Relaxed point defects in MgF2 (Pbcn)

Each is one defect in a periodic cell, named by the atoms that it adds and removes. Nearby atoms may have rearranged, and its site needn't be the most stable one. Unless it was free, the lattice is the bulk crystal's, which may come from another functional.

One interstitial S atom (F64Mg32S, charge +4), loosely relaxed in r2SCAN:
97
Lattice="9.1637 -5.5541 0 9.1637 5.5541 0 0 -5.5541 10.0897" pbc="T T T"
F 10.288 2.013 0.291
F 5.758 -3.454 0.381
F 1.04 -0.663 0.44
F 10.056 -0.658 0.435
F 14.732 -0.626 0.417
F 5.878 2.233 0.39
F 10.414 -3.436 0.458
F 5.499 -0.653 0.567
Mg 11.285 3.425 1.02
Mg 9.113 -4.644 1.186
Mg 6.795 -2.013 1.18
Mg 11.423 -1.833 1.151
Mg 16.054 -1.805 1.181
Mg 8.995 0.859 1.184
Mg 13.679 0.86 1.219
Mg 4.667 1.069 1.189
F 7.908 -3.414 2.128
F 12.484 -3.403 2.13
F 17.294 -0.573 2.103
F 7.948 2.25 2.11
F 12.387 2.161 2.107
F 7.863 -0.63 2.245
F 12.578 -0.571 2.156
F 3.424 -0.693 2.403
F 10.311 -2.027 2.797
F 10.038 0.662 2.849
F 5.563 -4.874 2.898
F 5.79 -2.14 2.901
F 14.993 -1.994 2.876
F 5.645 0.834 2.915
F 10.3 -4.839 2.956
F 1.331 -2.048 2.962
Mg 16.009 -3.377 3.748
Mg 11.341 -3.285 3.709
Mg 11.397 1.594 3.718
Mg 8.938 -6.351 3.812
Mg 6.785 -3.682 3.766
Mg 9.221 -0.841 3.766
Mg 13.752 -0.803 3.782
S 2.641 -0.665 3.781
Mg 6.492 -0.623 3.779
F 12.67 -4.966 4.382
F 3.52 -1.785 4.457
F 7.938 0.632 4.522
F 8.134 -4.813 4.642
F 12.484 -2.055 4.628
F 7.773 -1.967 4.564
F 17.086 -2.101 4.707
F 12.736 0.699 4.676
F 1.323 -3.353 5.373
F 10.381 -3.377 5.396
F 14.918 -3.378 5.406
F 10.231 -0.548 5.384
F 5.647 -6.152 5.452
F 10.279 -6.231 5.46
F 5.791 -3.366 5.464
F 5.691 -0.564 5.507
Mg 11.46 -1.85 6.341
Mg 9.151 0.904 6.313
Mg 6.804 -7.433 6.37
Mg 4.609 -4.684 6.378
Mg 13.874 -4.652 6.439
Mg 9.137 -4.622 6.352
Mg 6.828 -1.929 6.421
Mg 11.321 -7.523 6.598
F 12.688 -6.206 7.042
F 12.476 -3.47 7.047
F 8.119 -6.19 7.099
F 17.032 -3.43 7.105
F 8.127 -0.639 7.08
F 3.301 -3.425 7.181
F 7.904 -3.394 7.152
F 12.701 -0.63 7.189
F 1.057 -4.953 7.946
F 10.201 -5.012 7.939
F 10.388 -2.184 7.949
F 5.774 -7.732 8.007
F 14.81 -4.979 8.049
F 5.764 -2.165 8.005
F 10.276 -7.799 8.119
F 5.612 -4.935 8.054
Mg 11.431 -3.737 8.723
Mg 13.713 -6.459 8.839
Mg 9.063 -6.445 8.83
Mg 16.026 -3.684 8.822
Mg 6.859 -3.633 8.815
Mg 9.158 -0.886 8.776
Mg 4.564 -6.45 8.875
Mg 2.27 -3.749 8.892
F 12.484 -7.74 9.644
F 12.616 -4.979 9.646
F 17.275 -4.944 9.635
F 12.474 -2.221 9.626
F 7.944 -2.134 9.636
F 7.865 -7.73 9.668
F 7.981 -4.975 9.653
F 3.495 -4.973 9.791

One interstitial S atom (F64Mg32S, charge -1, atomic moments summing to 0.7 μB), loosely relaxed in r2SCAN:
97
Lattice="9.1637 -5.5541 0 9.1637 5.5541 0 0 -5.5541 10.0897" pbc="T T T"
F 5.856 -3.455 0.277
F 10.34 2.218 0.342
F 10.438 -3.409 0.444
F 1.077 -0.617 0.45
F 5.656 -0.646 0.435
F 10.304 -0.597 0.383
F 14.811 -0.619 0.459
F 5.799 2.127 0.503
Mg 11.536 -1.886 1.232
Mg 9.198 0.91 1.207
Mg 9.175 -4.674 1.289
Mg 2.294 -1.906 1.283
Mg 6.842 -1.941 1.349
Mg 16.021 -1.897 1.311
Mg 4.575 0.817 1.299
Mg 13.793 0.998 1.322
F 8.253 -0.641 1.987
F 12.282 2.013 2.035
F 7.843 -3.492 2.087
F 12.548 -3.431 2.103
F 17.312 -0.668 2.112
F 3.517 -0.638 2.144
F 12.755 -0.64 2.103
F 7.933 2.123 2.106
F 5.246 -2.577 2.448
F 10.58 -2.061 2.898
F 5.676 0.591 2.924
F 10.24 0.753 2.887
F 5.683 -5.043 2.954
F 10.176 -4.871 2.999
F 15.001 -2.186 2.986
F 1.258 -2.098 2.969
F 6.771 -1.629 3.716
Mg 9.332 -0.724 3.67
Mg 9.157 -6.455 3.809
Mg 6.813 -3.727 3.795
Mg 11.525 -3.677 3.784
Mg 4.784 -1.031 3.77
Mg 13.753 -0.9 3.789
Mg 6.899 1.849 3.791
Mg 11.477 1.946 3.817
F 12.785 -4.953 4.596
F 17.118 -2.226 4.627
F 8.204 0.648 4.626
F 12.75 0.665 4.607
F 7.953 -5.185 4.685
F 12.548 -2.161 4.654
F 3.385 -2.139 4.652
S 8.553 -2.449 4.938
F 5.599 -6.246 5.498
F 10.202 -6.219 5.483
F 15.021 -3.464 5.472
F 1.263 -3.382 5.484
F 5.79 -3.437 5.51
F 10.462 -0.467 5.472
F 10.676 -3.614 5.599
F 5.574 -0.679 5.639
Mg 6.904 -7.485 6.284
Mg 11.476 -7.442 6.33
Mg 4.576 -4.717 6.335
Mg 9.102 -4.71 6.324
Mg 13.733 -4.692 6.318
Mg 11.507 -1.909 6.325
Mg 9.215 0.841 6.327
Mg 6.815 -1.92 6.491
F 17.137 -3.426 7.14
F 8.129 -6.249 7.186
F 12.656 -6.159 7.223
F 3.348 -3.426 7.16
F 12.596 -3.377 7.231
F 12.711 -0.646 7.197
F 8.097 -0.589 7.268
F 7.862 -3.534 7.367
F 5.872 -7.683 7.969
F 10.426 -7.697 8.013
F 1.079 -4.921 8.024
F 5.608 -4.924 8.029
F 10.206 -4.915 8
F 14.816 -4.912 7.992
F 10.413 -2.125 7.968
F 5.774 -2.154 8.115
Mg 2.316 -3.651 8.847
Mg 16.102 -3.65 8.8
Mg 11.462 -3.647 8.832
Mg 4.615 -6.46 8.854
Mg 9.174 -6.434 8.858
Mg 13.751 -6.355 8.887
Mg 9.18 -0.885 8.883
Mg 6.817 -3.682 8.952
F 7.955 -7.702 9.712
F 12.544 -7.694 9.664
F 3.545 -4.927 9.697
F 8.108 -4.937 9.696
F 12.707 -4.877 9.715
F 17.32 -4.909 9.699
F 7.903 -2.131 9.731
F 12.509 -2.13 9.702

One interstitial S atom (F64Mg32S, charge +1, atomic moments summing to 0.7 μB), loosely relaxed in r2SCAN:
97
Lattice="9.1637 -5.5541 0 9.1637 5.5541 0 0 -5.5541 10.0897" pbc="T T T"
F 5.8 -3.422 0.375
F 1.007 -0.682 0.404
F 5.64 -0.69 0.355
F 10.181 -0.658 0.425
F 14.761 -0.674 0.433
F 5.835 2.087 0.392
F 10.392 2.104 0.41
F 10.408 -3.449 0.467
Mg 4.597 0.766 1.1
Mg 9.076 -4.761 1.179
Mg 6.874 -1.936 1.22
Mg 15.986 -1.942 1.243
Mg 11.52 -1.842 1.175
Mg 9.135 0.868 1.249
Mg 13.727 0.904 1.222
Mg 2.262 -1.94 1.262
F 12.752 -3.297 1.836
F 7.869 -3.466 2.023
F 3.567 -0.665 2.085
F 17.217 -0.689 2.132
F 8.059 -0.634 2.125
F 12.722 -0.589 2.112
F 7.845 2.122 2.119
F 12.493 2.137 2.131
F 10.357 -5.377 2.854
F 5.66 -4.853 2.89
F 1.161 -2.238 2.918
F 5.849 -2.115 2.917
F 14.824 -2.185 3.02
F 10.557 -1.76 2.972
F 10.113 0.706 2.955
F 5.445 0.775 2.99
S 10.455 -3.641 3.329
Mg 13.126 -3.502 3.703
Mg 9.09 -6.573 3.829
Mg 6.915 -3.634 3.769
Mg 4.553 -0.997 3.811
Mg 9.095 -0.771 3.832
Mg 13.774 -0.644 3.799
Mg 6.908 1.88 3.799
Mg 11.4 1.901 3.797
F 8.131 -4.959 4.586
F 3.272 -2.161 4.643
F 7.929 -2.13 4.607
F 12.737 -5.043 4.719
F 16.981 -2.183 4.658
F 12.615 -1.972 4.675
F 8.043 0.637 4.689
F 12.693 0.725 4.653
F 14.784 -3.451 5.331
F 5.824 -3.422 5.429
F 10.158 -6.238 5.468
F 5.656 -6.137 5.462
F 1.166 -3.412 5.465
F 5.647 -0.686 5.46
F 10.204 -0.594 5.468
F 10.279 -3.325 5.713
Mg 11.404 -7.485 6.329
Mg 6.809 -7.45 6.326
Mg 4.573 -4.653 6.34
Mg 9.14 -4.724 6.327
Mg 6.884 -1.948 6.307
Mg 11.428 -1.906 6.312
Mg 9.143 0.861 6.348
Mg 13.73 -4.793 6.396
F 16.984 -3.454 7.094
F 12.521 -3.443 7.148
F 8.106 -0.678 7.145
F 12.689 -0.647 7.121
F 12.675 -6.255 7.181
F 8.077 -6.224 7.157
F 7.887 -3.462 7.151
F 3.293 -3.436 7.151
F 5.771 -7.744 7.951
F 10.344 -7.734 7.992
F 10.197 -4.956 8.002
F 14.8 -4.97 8.004
F 1.002 -4.924 8.01
F 5.615 -4.948 7.994
F 5.811 -2.177 7.973
F 10.435 -2.124 8.035
Mg 4.539 -6.486 8.78
Mg 13.75 -6.467 8.833
Mg 9.14 -6.438 8.828
Mg 2.252 -3.674 8.825
Mg 6.87 -3.681 8.813
Mg 11.439 -3.669 8.814
Mg 16.013 -3.667 8.809
Mg 9.139 -0.919 8.813
F 7.914 -7.729 9.641
F 12.472 -7.704 9.596
F 3.488 -4.979 9.613
F 17.223 -4.963 9.63
F 8.089 -4.944 9.681
F 12.678 -4.948 9.661
F 7.901 -2.169 9.68
F 12.506 -2.181 9.695

One interstitial S atom (F64Mg32S, charge +3, atomic moments summing to 0.8 μB), loosely relaxed in r2SCAN:
97
Lattice="9.1637 -5.5541 0 9.1637 5.5541 0 0 -5.5541 10.0897" pbc="T T T"
F 5.766 -3.422 0.384
F 10.398 -3.432 0.444
F 0.983 -0.638 0.377
F 14.731 -0.611 0.42
F 10.358 2.067 0.396
F 5.846 2.215 0.394
F 10.07 -0.65 0.465
F 5.56 -0.634 0.516
Mg 6.851 -1.989 1.147
Mg 11.265 3.585 1.125
Mg 9.126 -4.677 1.226
Mg 11.423 -1.858 1.186
Mg 16.037 -1.814 1.193
Mg 9.047 0.888 1.223
Mg 13.691 0.887 1.232
Mg 4.609 1.039 1.186
F 3.308 -0.423 1.959
F 7.904 -3.415 2.105
F 12.498 -3.353 2.121
F 17.265 -0.609 2.126
F 12.565 -0.532 2.115
F 7.905 2.212 2.108
F 3.341 -3.216 2.237
F 7.92 -0.63 2.248
F 10.339 -2.091 2.836
F 5.535 -4.866 2.915
F 10.199 -4.894 2.924
F 5.891 -2.152 2.887
F 14.937 -2.002 2.868
F 10.094 0.664 2.892
F 5.633 0.8 2.938
F 1.285 -2.079 2.999
S 3.668 -1.132 3.539
Mg 11.308 -3.504 3.684
Mg 9.126 -6.351 3.803
Mg 6.839 -3.747 3.762
Mg 15.998 -3.338 3.754
Mg 9.292 -0.864 3.78
Mg 13.669 -0.816 3.767
Mg 6.594 -0.606 3.782
Mg 11.306 1.785 3.806
F 12.46 -5.32 4.328
F 7.95 0.654 4.527
F 8.13 -4.851 4.647
F 12.449 -2.151 4.587
F 7.81 -1.966 4.577
F 12.633 0.687 4.646
F 17.066 -2.038 4.677
F 3.427 -2.119 4.905
F 5.579 -6.166 5.433
F 5.807 -3.396 5.438
F 10.366 -3.384 5.404
F 14.908 -3.394 5.407
F 10.201 -0.571 5.437
F 10.235 -6.178 5.461
F 1.174 -3.367 5.453
F 5.674 -0.584 5.465
Mg 6.803 -7.398 6.347
Mg 4.547 -4.674 6.34
Mg 9.156 -4.67 6.329
Mg 11.442 -1.887 6.311
Mg 9.109 0.901 6.328
Mg 13.841 -4.662 6.433
Mg 6.826 -1.965 6.406
Mg 11.302 -7.437 6.506
F 8.093 -6.176 7.146
F 12.683 -6.163 7.117
F 12.471 -3.456 7.075
F 17 -3.414 7.098
F 8.076 -0.638 7.088
F 3.261 -3.406 7.163
F 7.908 -3.414 7.154
F 12.672 -0.642 7.161
F 5.758 -7.716 7.994
F 10.192 -4.952 7.983
F 14.812 -4.968 8.036
F 1.004 -4.92 7.962
F 5.612 -4.929 7.995
F 5.759 -2.165 7.997
F 10.38 -2.154 7.959
F 10.297 -7.731 8.087
Mg 9.089 -6.408 8.841
Mg 13.706 -6.44 8.847
Mg 11.427 -3.67 8.776
Mg 16.018 -3.666 8.811
Mg 6.848 -3.65 8.821
Mg 9.123 -0.866 8.775
Mg 4.548 -6.426 8.851
Mg 2.24 -3.694 8.857
F 7.886 -7.715 9.633
F 7.924 -2.137 9.634
F 12.467 -7.701 9.651
F 3.524 -4.905 9.682
F 8.011 -4.945 9.691
F 12.634 -4.919 9.667
F 17.236 -4.927 9.657
F 12.453 -2.158 9.681
